Relaxed structures: I41/amd MoB(001) on Fm-3m SrS(100)

9 cells of MoB(001) on 5 of SrS(100), with [100] along [01-3]; the film is strained by +1.9% and +1.9% in the plane and −1.2% along its normal. The learned potential PET-MAD placed the film on the substrate, for up to three pairs of terminations. DFT then relaxed up to 6 Å on each side of the interface, with the rest of the substrate held and the rest of the film rigid, and the same atoms of each slab alone.

The interface (54 B, 54 Mo, 30 S and 30 Sr atoms), relaxed in r2SCAN+rVV10:
168
Lattice="4.2603 8.5205 0 -8.5205 4.2603 0 0 0 43.2" pbc="T T F"
Sr -2.126 2.133 7.314
S -8.517 4.264 7.268
S -4.257 4.264 7.268
S 0.004 4.264 7.268
Sr -6.387 6.393 7.314
Sr -2.126 6.393 7.314
Sr 2.134 6.393 7.314
S -4.257 8.524 7.268
S 0.004 8.524 7.268
Sr -2.126 10.653 7.314
S -2.127 2.134 10.271
Sr -8.516 4.264 10.256
Sr -4.255 4.264 10.256
Sr 0.005 4.264 10.256
S -6.387 6.395 10.271
S -2.127 6.395 10.271
S 2.133 6.395 10.271
Sr -4.255 8.524 10.256
Sr 0.005 8.524 10.256
S -2.127 10.655 10.271
S 0 0 13.278
Sr -2.13 2.13 13.278
S -4.26 4.26 13.278
S 0 4.26 13.278
Sr -6.39 6.39 13.278
Sr -2.13 6.39 13.278
Sr 2.13 6.39 13.278
S -4.26 8.521 13.278
S 0 8.521 13.278
Sr -2.13 10.651 13.278
Sr 0 0 16.29
S -2.13 2.13 16.29
Sr -4.26 4.26 16.29
Sr 0 4.26 16.29
S -6.39 6.39 16.29
S -2.13 6.39 16.29
S 2.13 6.39 16.29
Sr -4.26 8.521 16.29
Sr 0 8.521 16.29
S -2.13 10.651 16.29
Sr 2.133 6.389 19.222
Sr -2.116 2.14 19.324
S -8.504 4.256 19.275
S -4.256 4.258 19.343
S -0.009 4.261 19.276
Sr -6.397 6.377 19.325
Sr -2.139 6.399 19.324
S -4.26 8.507 19.276
S 0.006 8.531 19.274
Sr -2.114 10.639 19.323
S 2.134 6.389 22.089
Sr 0.034 4.279 22.254
Sr -4.275 8.544 22.253
Sr 0.026 8.49 22.251
Sr 4.239 8.496 22.252
S -2.01 2.222 22.38
Sr -4.253 4.257 22.367
S -6.491 6.288 22.382
S -2.224 6.497 22.38
S -2.022 10.539 22.381
B -0.688 0.662 25.017
B -3.564 2.129 24.99
B -6.354 3.583 24.989
B 0.74 3.579 25.016
B -2.113 4.918 24.988
B -4.905 6.372 24.991
B -0.646 7.796 25.02
B -3.561 9.223 25.021
B 2.158 6.38 25.062
Mo -1.456 2.789 25.203
Mo -7.015 5.713 25.201
Mo -2.773 7.031 25.206
Mo -1.436 9.99 25.212
Mo 0.051 5.669 25.426
Mo -5.657 8.53 25.423
Mo 1.45 8.49 25.42
Mo -4.256 11.351 25.426
Mo -4.234 4.25 25.479
Mo -0.665 0.724 27.229
Mo -3.52 2.111 27.221
Mo -6.375 3.541 27.221
Mo 0.718 3.515 27.229
Mo -2.092 4.959 27.221
Mo -4.947 6.388 27.221
Mo -0.705 7.815 27.23
Mo -3.502 9.205 27.231
Mo 2.157 6.381 27.273
B -1.402 2.832 27.867
B -4.233 4.25 27.874
B -7.065 5.668 27.867
B 0.026 5.669 27.873
B -2.817 7.08 27.865
B -5.653 8.508 27.869
B 1.446 8.512 27.869
B -1.39 9.94 27.865
B -4.232 11.352 27.873
B -2.095 1.412 28.916
B -4.946 2.828 28.914
B -0.683 4.244 28.921
B -7.784 4.256 28.922
B -3.521 5.672 28.914
B -6.371 7.088 28.916
B 0.721 7.099 28.93
B -2.103 8.51 28.928
B -4.928 9.922 28.931
Mo 0.027 2.12 29.625
Mo -2.817 3.54 29.613
Mo -5.649 4.96 29.613
Mo 1.445 4.956 29.616
Mo -1.392 6.38 29.617
Mo -4.238 7.796 29.617
Mo 2.869 7.804 29.616
Mo 0.031 9.224 29.617
Mo -2.814 10.641 29.618
Mo -2.103 1.41 31.374
Mo -4.943 2.83 31.374
Mo -7.783 4.25 31.374
Mo -0.683 4.25 31.374
Mo -3.523 5.67 31.374
Mo -6.363 7.09 31.374
Mo 0.737 7.09 31.374
Mo -2.103 8.511 31.374
Mo -4.943 9.931 31.374
B 0.026 2.118 32.055
B -2.814 3.538 32.055
B -5.654 4.958 32.055
B 1.446 4.958 32.055
B -1.394 6.378 32.055
B -4.234 7.798 32.055
B 2.866 7.798 32.055
B 0.026 9.219 32.055
B -2.814 10.639 32.055
B -1.394 2.828 33.139
B -4.234 4.248 33.139
B -7.074 5.668 33.139
B 0.026 5.668 33.139
B -2.814 7.088 33.139
B -5.654 8.508 33.139
B 1.446 8.508 33.139
B -1.394 9.928 33.139
B -4.234 11.348 33.139
Mo -0.682 0.698 33.744
Mo -3.522 2.119 33.744
Mo -6.363 3.538 33.744
Mo 0.738 3.538 33.744
Mo -2.102 4.959 33.744
Mo -4.943 6.379 33.744
Mo 2.158 6.379 33.744
Mo -0.682 7.799 33.744
Mo -3.523 9.219 33.744
Mo -1.395 2.829 35.625
Mo -4.235 4.249 35.625
Mo -7.075 5.669 35.625
Mo 0.025 5.669 35.625
Mo -2.815 7.089 35.625
Mo -5.655 8.509 35.625
Mo 1.445 8.509 35.625
Mo -1.395 9.929 35.625
Mo -4.235 11.349 35.625
B -0.682 0.699 35.952
B -3.522 2.119 35.952
B -6.362 3.54 35.952
B 0.738 3.54 35.952
B -2.102 4.96 35.952
B -4.942 6.38 35.952
B 2.158 6.38 35.952
B -0.682 7.8 35.952
B -3.522 9.22 35.952

The strained slab of I41/amd MoB(001) alone (54 B and 54 Mo atoms), relaxed in r2SCAN+rVV10:
108
Lattice="4.2603 8.5205 0 -8.5205 4.2603 0 0 0 24" pbc="T T F"
B -0.68 0.701 6.498
B -3.52 2.121 6.498
B -6.361 3.541 6.498
B 0.74 3.541 6.498
B -2.1 4.961 6.498
B -4.94 6.381 6.498
B 2.16 6.381 6.498
B -0.68 7.801 6.498
B -3.52 9.222 6.498
Mo -1.39 2.831 6.893
Mo -4.23 4.251 6.893
Mo -7.071 5.671 6.893
Mo 0.03 5.671 6.893
Mo -2.81 7.091 6.893
Mo -5.651 8.512 6.893
Mo 1.45 8.512 6.893
Mo -1.39 9.932 6.893
Mo -4.23 11.352 6.893
Mo -0.68 0.701 8.738
Mo -3.521 2.121 8.738
Mo -6.361 3.541 8.738
Mo 0.74 3.541 8.738
Mo -2.1 4.961 8.738
Mo -4.941 6.381 8.738
Mo 2.16 6.381 8.738
Mo -0.68 7.801 8.738
Mo -3.52 9.221 8.738
B -1.39 2.831 9.381
B -4.23 4.251 9.381
B -7.071 5.671 9.381
B 0.03 5.671 9.381
B -2.81 7.091 9.381
B -5.651 8.511 9.381
B 1.45 8.511 9.381
B -1.39 9.931 9.381
B -4.231 11.352 9.381
B -2.1 1.411 10.432
B -4.941 2.831 10.432
B -7.781 4.251 10.432
B -0.68 4.251 10.432
B -3.52 5.671 10.432
B -6.361 7.091 10.432
B 0.74 7.091 10.432
B -2.1 8.511 10.432
B -4.941 9.931 10.432
Mo 0.03 2.121 11.116
Mo -2.81 3.541 11.116
Mo -5.651 4.961 11.116
Mo 1.45 4.961 11.116
Mo -1.39 6.381 11.116
Mo -4.231 7.801 11.116
Mo 2.87 7.801 11.116
Mo 0.03 9.221 11.116
Mo -2.811 10.642 11.116
Mo -2.1 1.411 12.879
Mo -4.94 2.831 12.879
Mo -7.78 4.252 12.879
Mo -0.68 4.252 12.879
Mo -3.52 5.672 12.879
Mo -6.36 7.092 12.879
Mo 0.74 7.092 12.879
Mo -2.1 8.512 12.879
Mo -4.94 9.932 12.879
B 0.029 2.119 13.561
B -2.811 3.539 13.561
B -5.651 4.96 13.561
B 1.449 4.96 13.561
B -1.391 6.38 13.561
B -4.231 7.8 13.561
B 2.869 7.8 13.561
B 0.029 9.22 13.561
B -2.811 10.64 13.561
B -1.391 2.829 14.644
B -4.231 4.249 14.644
B -7.071 5.669 14.644
B 0.029 5.669 14.644
B -2.811 7.089 14.644
B -5.651 8.509 14.644
B 1.449 8.509 14.644
B -1.391 9.929 14.644
B -4.231 11.349 14.644
Mo -0.68 0.7 15.249
Mo -3.52 2.12 15.249
Mo -6.36 3.54 15.249
Mo 0.741 3.54 15.249
Mo -2.1 4.96 15.249
Mo -4.94 6.38 15.249
Mo 2.161 6.38 15.249
Mo -0.68 7.8 15.249
Mo -3.52 9.22 15.249
Mo -1.392 2.83 17.131
Mo -4.232 4.25 17.131
Mo -7.072 5.67 17.131
Mo 0.028 5.67 17.131
Mo -2.812 7.09 17.131
Mo -5.652 8.51 17.131
Mo 1.448 8.51 17.131
Mo -1.392 9.93 17.131
Mo -4.232 11.351 17.131
B -0.679 0.701 17.457
B -3.519 2.121 17.457
B -6.359 3.541 17.457
B 0.741 3.541 17.457
B -2.099 4.961 17.457
B -4.939 6.381 17.457
B 2.161 6.381 17.457
B -0.679 7.801 17.457
B -3.519 9.221 17.457
